Relaxed point defects in Y3Ni19B10 (C2/m)

Each is one defect in a periodic cell, named by the atoms that it adds and removes. Nearby atoms may have rearranged, and its site needn't be the most stable one. Unless it was free, the lattice is the bulk crystal's, which may come from another functional.

One interstitial Ne atom (B20NeNi38Y6), relaxed in r2SCAN with the lattice free:
65
Lattice="0.0001 -8.6662 0 6.4843 -12.9993 5.6644 -0.3405 -17.3323 11.4234" pbc="T T T"
Y 2.031 -13 2.191
B 1.471 -10.241 2.48
B 1.471 -7.092 2.479
Ne -0.082 -13 2.888
Ni -0.083 -8.667 2.882
Ni 2.775 -15.056 4
Ni 2.775 -10.943 3.999
Ni 2.03 -8.666 4.042
Ni 0.29 -10.798 4.063
Ni 0.289 -6.535 4.062
Ni 4.109 -13 4.154
Ni 1.535 -13 5.063
Ni 4.785 -19.496 5.257
Ni 4.785 -15.17 5.256
B 3.092 -18.245 5.58
B 3.092 -16.421 5.581
Y 6.469 -21.666 5.707
B 6.474 -18.335 5.71
Y -0.152 -17.333 5.722
B 6.473 -16.331 5.71
B -0.156 -14.002 5.72
B -0.156 -11.998 5.72
B 3.226 -13.912 5.849
B 3.225 -12.087 5.849
Ni 1.532 -15.163 6.173
Ni 1.532 -10.836 6.173
Ni 4.783 -17.333 6.367
Ni 2.207 -17.333 7.276
Ni 6.028 -23.799 7.368
Ni 4.287 -21.666 7.387
Ni 6.028 -19.533 7.367
Ni 3.543 -19.39 7.429
Ni 3.543 -15.276 7.429
Y 1.45 -21.666 7.956
B 1.293 -18.906 8.196
B 1.293 -15.76 8.196
Ni -0.254 -17.333 8.594
B 4.847 -23.24 8.949
B 4.847 -20.092 8.95
Y 4.284 -17.333 9.236
Ni 2.565 -23.715 9.729
Ni 0.093 -19.575 9.743
Ni 2.565 -19.617 9.729
Ni 0.093 -15.091 9.743
Ni 3.898 -21.666 9.833
Ni 1.755 -17.333 9.826
Ni 1.285 -21.666 10.748
Ni 4.63 -28.157 10.95
Ni 4.63 -23.841 10.95
B 2.913 -26.916 11.343
B 2.913 -25.082 11.343
B 3.064 -22.583 11.51
B 3.064 -20.749 11.51
Ni 1.347 -23.825 11.902
Ni 1.347 -19.508 11.902
Ni 4.692 -25.999 12.104
Ni 4.221 -30.332 13.028
Ni 2.078 -25.999 13.019
Ni 5.883 -32.573 13.109
Ni 5.883 -28.091 13.109
Ni 3.411 -28.048 13.123
Ni 3.411 -23.95 13.123
B 4.682 -31.906 14.657
B 4.682 -28.759 14.657
Y 4.527 -25.999 14.897
